Relaxed structures: Pm-3m NiAl(110) on R32 Ga7Te10(01-12)

12 cells of NiAl(110) on 1 of Ga7Te10(01-12), with [1-11] along [01-1-1]; the film is strained by +3.3% and +2.8% in the plane and −1.4% along its normal. The learned potential PET-MAD placed the film on the substrate, for up to three pairs of terminations. DFT then relaxed up to 6 Å on each side of the interface, with the rest of the substrate held and the rest of the film rigid, and the same atoms of each slab alone.

The interface (72 Al, 56 Ga, 72 Ni and 80 Te atoms), relaxed in r2SCAN+rVV10:
280
Lattice="10.2237 0 0 0 14.3833 0 0 0 53.76" pbc="T T F"
Te 0.302 5.993 6.89
Te 7.864 12.611 7.72
Ga 4.647 3.674 7.784
Ga 9.065 10.288 8
Te 8.714 2.454 8.131
Te 7.324 8.446 8.112
Te 1.292 10.125 8.387
Te 4.728 0.679 8.492
Ga 9.472 0.109 8.575
Ga 1.19 7.513 8.642
Te 3.774 7.214 9.23
Te 2.015 3.575 9.361
Ga 6.684 1.876 9.708
Te 4.523 11.44 9.861
Te 1.132 13.74 10.167
Ga 6.935 12.198 10.262
Ga 2.994 1.349 10.35
Te 6.25 4.316 10.534
Ga 8.119 8.37 10.573
Ga 3.726 4.992 10.702
Te 10.017 6.6 10.835
Ga 4.259 9.128 10.989
Te 8.829 10.8 11.514
Te 7.218 0.077 11.639
Ga 9.834 0.29 12.179
Te 9.843 2.925 12.23
Te 6.194 7.913 12.346
Te 2.182 9.566 12.624
Te 3.702 1.228 12.854
Ga 1.039 7.192 13.092
Te 3.054 5.436 13.249
Ga 1.985 3.023 13.483
Ga 7.157 10.139 13.473
Te 5.43 11.927 14.095
Te 0.318 13.109 14.095
Ga 8.876 3.023 14.707
Ga 3.703 10.139 14.717
Te 7.806 5.436 14.941
Ga 9.821 7.192 15.099
Te 7.158 1.228 15.336
Te 8.678 9.566 15.566
Te 4.666 7.913 15.844
Ga 1.062 0.242 16.048
Te 1.009 2.889 15.964
Te 3.673 0 16.542
Te 2.024 10.773 16.693
Te 4.481 4.233 17.084
Ga 6.587 9.157 17.178
Te 0.924 6.572 17.34
Ga 6.927 4.984 17.423
Ga 2.798 8.413 17.685
Ga 7.956 1.222 17.771
Ga 3.827 12.176 18.033
Te 9.83 13.764 18.116
Ga 4.167 1.965 18.278
Te 6.273 11.425 18.372
Te 8.73 3.581 18.763
Te 7.081 7.192 18.914
Ga 9.692 7.434 19.408
Te 9.745 10.081 19.492
Te 6.088 0.721 19.612
Te 2.076 2.375 19.89
Te 3.596 8.42 20.12
Ga 0.933 0 20.357
Te 2.948 12.628 20.515
Ga 7.051 2.947 20.739
Ga 1.878 10.214 20.749
Te 5.324 4.735 21.361
Te 0.212 5.918 21.361
Ga 3.597 2.947 21.983
Ga 8.77 10.214 21.973
Te 7.7 12.628 22.207
Ga 9.715 0 22.364
Te 7.052 8.42 22.602
Te 8.572 2.375 22.832
Te 4.56 0.721 23.11
Te 0.903 10.081 23.23
Ga 0.956 7.434 23.314
Te 3.567 7.192 23.808
Te 1.918 3.581 23.959
Ga 6.481 1.965 24.444
Te 4.375 11.425 24.35
Te 0.818 13.764 24.606
Ga 6.821 12.176 24.689
Ga 2.692 1.222 24.951
Ga 7.85 8.413 25.037
Ga 3.721 4.984 25.299
Te 9.724 6.572 25.382
Ga 4.061 9.157 25.544
Te 6.167 4.233 25.637
Te 8.624 10.773 26.029
Te 6.975 0 26.18
Ga 9.586 0.242 26.674
Te 9.639 2.889 26.758
Te 5.982 7.913 26.878
Te 1.97 9.566 27.155
Te 3.49 1.228 27.386
Ga 0.827 7.192 27.623
Te 2.842 5.436 27.781
Ga 1.772 3.023 28.014
Ga 6.945 10.139 28.005
Te 5.218 11.927 28.627
Te 0.106 13.109 28.627
Ga 8.664 3.023 29.239
Ga 3.491 10.139 29.249
Te 7.594 5.436 29.472
Ga 9.609 7.192 29.63
Te 6.946 1.228 29.868
Te 8.466 9.566 30.098
Te 4.476 7.892 30.283
Te 0.8 2.908 30.504
Ga 0.833 0.262 30.58
Te 3.444 0.051 31.114
Te 1.787 10.803 31.178
Te 4.288 4.094 31.615
Ga 6.394 9.1 31.715
Ga 6.697 5.001 31.934
Te 0.562 6.579 32.046
Ga 2.459 8.319 31.986
Ga 7.698 1.194 32.311
Ga 3.774 12.104 32.355
Te 6.244 11.517 32.699
Te 9.596 13.762 32.666
Ga 3.878 1.913 32.993
Te 8.548 3.567 33.169
Te 6.842 7.156 33.488
Te 3.761 8.943 34.119
Te 5.87 0.666 34.265
Te 9.376 10.098 34.326
Te 1.703 2.445 34.628
Ga 9.451 7.171 34.61
Te 2.833 12.743 34.907
Ga 10.15 0.217 35.099
Ga 6.87 3.228 35.148
Te 3.419 5.49 35.085
Ga 1.666 10.06 35.128
Ni 5.906 1.645 36.76
Ni 2.301 3.881 36.806
Al 3.364 1.611 36.907
Ni 0.744 1.675 36.923
Al 5.004 4.147 36.893
Al 10.03 4.097 36.914
Al 1.62 6.492 36.884
Al 6.775 6.511 36.914
Ni 9.324 6.49 36.873
Al 8.43 8.878 36.889
Al 5.072 11.247 36.9
Al 6.753 13.588 36.907
Al 8.449 1.693 36.954
Al 3.372 8.837 36.958
Ni 2.429 11.247 37.039
Ni 7.541 11.208 36.984
Al 10.059 11.303 36.955
Ni 4.147 13.583 36.985
Ni 9.245 13.666 37.029
Ni 7.561 4.152 37.101
Ni 4.347 6.605 37.132
Ni 0.834 8.912 37.087
Ni 5.928 8.918 37.055
Al 1.533 13.657 37.088
Ni 4.171 2.877 38.82
Ni 0.765 5.261 38.828
Ni 2.478 0.522 38.888
Al 5.038 0.487 38.853
Ni 7.569 0.469 38.852
Al 6.701 2.842 38.904
Al 1.605 2.882 38.904
Ni 9.268 2.891 38.92
Al 3.294 5.232 38.859
Ni 5.874 5.258 38.91
Al 8.456 5.329 38.941
Ni 2.498 7.623 38.909
Al 10.143 7.643 38.903
Ni 7.632 7.697 38.916
Ni 9.294 10.038 38.878
Ni 4.165 10.126 38.901
Al 6.743 10.1 38.942
Ni 0.714 12.435 38.943
Al 8.387 12.44 38.925
Ni 5.807 12.502 38.916
Al 10.112 0.505 38.956
Al 5.081 7.725 38.995
Al 1.628 10.072 38.976
Al 3.296 12.482 38.959
Ni 0.772 1.696 40.902
Al 3.325 1.7 40.875
Ni 5.865 1.669 40.869
Al 8.419 1.671 40.89
Ni 2.453 4.088 40.899
Al 5.004 4.061 40.878
Ni 7.54 4.092 40.885
Al 10.13 4.091 40.883
Ni 4.165 6.442 40.878
Al 1.615 6.45 40.881
Al 6.732 6.485 40.896
Ni 9.295 6.495 40.911
Ni 0.775 8.829 40.883
Al 3.326 8.871 40.894
Ni 5.875 8.919 40.916
Al 8.438 8.88 40.901
Al 10.123 11.24 40.907
Ni 2.46 11.275 40.924
Al 5.014 11.287 40.904
Ni 7.577 11.272 40.908
Ni 9.299 13.627 40.911
Al 1.613 13.679 40.892
Ni 4.166 13.7 40.896
Al 6.729 13.676 40.883
Ni 2.465 0.483 42.886
Al 5.024 0.482 42.873
Ni 7.577 0.483 42.886
Al 10.136 0.482 42.873
Al 1.616 2.879 42.873
Ni 4.169 2.88 42.886
Al 6.728 2.879 42.873
Ni 9.281 2.88 42.886
Ni 0.761 5.277 42.886
Al 3.32 5.276 42.873
Ni 5.873 5.277 42.886
Al 8.432 5.276 42.873
Ni 2.465 7.674 42.886
Al 5.024 7.674 42.873
Ni 7.577 7.674 42.886
Al 10.136 7.674 42.873
Al 1.616 10.071 42.873
Ni 4.169 10.072 42.886
Al 6.728 10.071 42.873
Ni 9.281 10.072 42.886
Ni 0.761 12.469 42.886
Al 3.32 12.468 42.873
Ni 5.873 12.469 42.886
Al 8.432 12.468 42.873
Ni 0.766 1.679 44.822
Ni 5.878 1.679 44.822
Ni 2.47 4.077 44.822
Ni 7.582 4.077 44.822
Ni 4.174 6.474 44.822
Ni 9.286 6.474 44.822
Ni 0.766 8.871 44.822
Ni 5.878 8.871 44.822
Ni 2.47 11.268 44.822
Ni 7.582 11.268 44.822
Ni 4.174 13.665 44.822
Ni 9.286 13.665 44.822
Al 3.32 1.679 44.872
Al 8.432 1.679 44.872
Al 5.024 4.076 44.872
Al 10.136 4.076 44.872
Al 1.616 6.474 44.872
Al 6.728 6.474 44.872
Al 3.32 8.871 44.872
Al 8.432 8.871 44.872
Al 5.024 11.268 44.872
Al 10.136 11.268 44.872
Al 1.616 13.665 44.872
Al 6.728 13.665 44.872
Ni 2.471 0.48 46.755
Ni 7.583 0.48 46.755
Ni 4.175 2.877 46.755
Ni 9.287 2.877 46.755
Ni 0.767 5.275 46.755
Ni 5.879 5.275 46.755
Ni 2.471 7.672 46.755
Ni 7.583 7.672 46.755
Ni 4.175 10.069 46.755
Ni 9.287 10.069 46.755
Ni 0.767 12.466 46.755
Ni 5.879 12.466 46.755
Al 5.026 0.481 46.872
Al 10.137 0.481 46.872
Al 1.618 2.878 46.872
Al 6.729 2.878 46.872
Al 3.322 5.276 46.872
Al 8.434 5.276 46.872
Al 5.026 7.673 46.872
Al 10.137 7.673 46.872
Al 1.618 10.07 46.872
Al 6.729 10.07 46.872
Al 3.322 12.467 46.872
Al 8.434 12.467 46.872

The strained slab of Pm-3m NiAl(110) alone (72 Al and 72 Ni atoms), relaxed in r2SCAN+rVV10:
144
Lattice="10.2237 0 0 0 14.3833 0 0 0 23.04" pbc="T T F"
Al 3.315 1.668 6.515
Al 8.427 1.668 6.515
Al 5.019 4.065 6.515
Al 10.131 4.065 6.515
Al 1.611 6.462 6.515
Al 6.723 6.462 6.515
Al 3.315 8.859 6.515
Al 8.427 8.859 6.515
Al 5.019 11.256 6.515
Al 10.131 11.257 6.515
Al 1.611 13.654 6.515
Al 6.723 13.654 6.515
Ni 0.759 1.667 6.667
Ni 5.871 1.667 6.667
Ni 2.463 4.064 6.667
Ni 7.575 4.064 6.667
Ni 4.167 6.462 6.667
Ni 9.279 6.462 6.667
Ni 0.759 8.859 6.667
Ni 5.871 8.859 6.667
Ni 2.463 11.256 6.667
Ni 7.575 11.256 6.667
Ni 4.167 13.653 6.667
Ni 9.279 13.653 6.667
Al 5.019 0.469 8.54
Al 10.131 0.469 8.54
Al 1.611 2.866 8.54
Al 6.723 2.866 8.54
Al 3.315 5.263 8.54
Al 8.427 5.263 8.54
Al 5.019 7.66 8.54
Al 10.131 7.66 8.54
Al 1.611 10.058 8.54
Al 6.723 10.057 8.54
Al 3.315 12.455 8.54
Al 8.427 12.455 8.54
Ni 2.463 0.469 8.566
Ni 7.575 0.469 8.566
Ni 4.167 2.866 8.566
Ni 9.278 2.866 8.566
Ni 0.759 5.263 8.566
Ni 5.871 5.263 8.566
Ni 2.463 7.66 8.566
Ni 7.575 7.66 8.566
Ni 4.167 10.058 8.566
Ni 9.279 10.057 8.566
Ni 0.759 12.455 8.566
Ni 5.871 12.455 8.566
Ni 0.759 1.667 10.519
Al 3.315 1.667 10.535
Ni 5.871 1.667 10.519
Al 8.427 1.667 10.535
Ni 2.463 4.064 10.519
Al 5.019 4.064 10.535
Ni 7.575 4.064 10.519
Al 10.131 4.064 10.535
Al 1.611 6.461 10.535
Ni 4.167 6.461 10.519
Al 6.723 6.461 10.535
Ni 9.279 6.461 10.519
Ni 0.759 8.859 10.519
Al 3.315 8.858 10.535
Ni 5.872 8.858 10.519
Al 8.427 8.858 10.535
Ni 2.463 11.255 10.519
Al 5.019 11.255 10.535
Ni 7.574 11.256 10.518
Al 10.131 11.256 10.535
Al 1.611 13.653 10.535
Ni 4.167 13.653 10.519
Al 6.723 13.653 10.535
Ni 9.279 13.653 10.519
Ni 2.462 0.468 12.519
Al 5.02 0.467 12.507
Ni 7.573 0.468 12.519
Al 10.132 0.467 12.507
Al 1.612 2.865 12.507
Ni 4.165 2.865 12.519
Al 6.724 2.865 12.507
Ni 9.277 2.865 12.519
Ni 0.758 5.263 12.519
Al 3.316 5.262 12.507
Ni 5.869 5.263 12.519
Al 8.428 5.262 12.507
Ni 2.462 7.66 12.519
Al 5.02 7.659 12.507
Ni 7.573 7.66 12.519
Al 10.132 7.659 12.507
Al 1.612 10.056 12.507
Ni 4.165 10.057 12.519
Al 6.724 10.056 12.507
Ni 9.277 10.057 12.519
Ni 0.758 12.454 12.519
Al 3.316 12.453 12.507
Ni 5.869 12.454 12.519
Al 8.428 12.453 12.507
Ni 0.762 1.665 14.456
Al 3.316 1.665 14.506
Ni 5.874 1.665 14.456
Al 8.428 1.665 14.506
Ni 2.466 4.062 14.456
Al 5.02 4.062 14.506
Ni 7.578 4.062 14.456
Al 10.132 4.062 14.506
Al 1.612 6.459 14.506
Ni 4.17 6.459 14.456
Al 6.724 6.459 14.506
Ni 9.282 6.459 14.456
Ni 0.762 8.856 14.456
Al 3.316 8.856 14.506
Ni 5.874 8.856 14.456
Al 8.428 8.856 14.506
Ni 2.466 11.254 14.456
Al 5.02 11.253 14.506
Ni 7.578 11.254 14.456
Al 10.132 11.253 14.506
Al 1.612 13.65 14.506
Ni 4.17 13.651 14.456
Al 6.724 13.65 14.506
Ni 9.282 13.651 14.456
Ni 2.467 0.466 16.389
Ni 7.579 0.466 16.389
Ni 4.171 2.863 16.389
Ni 9.283 2.863 16.389
Ni 0.763 5.26 16.389
Ni 5.875 5.26 16.389
Ni 2.467 7.657 16.389
Ni 7.579 7.657 16.389
Ni 4.171 10.055 16.389
Ni 9.283 10.055 16.389
Ni 0.763 12.452 16.389
Ni 5.875 12.452 16.389
Al 5.022 0.467 16.506
Al 10.134 0.467 16.506
Al 1.614 2.864 16.506
Al 6.726 2.864 16.506
Al 3.318 5.261 16.506
Al 8.43 5.261 16.506
Al 5.022 7.658 16.506
Al 10.134 7.658 16.506
Al 1.614 10.056 16.506
Al 6.726 10.056 16.506
Al 3.318 12.453 16.506
Al 8.43 12.453 16.506
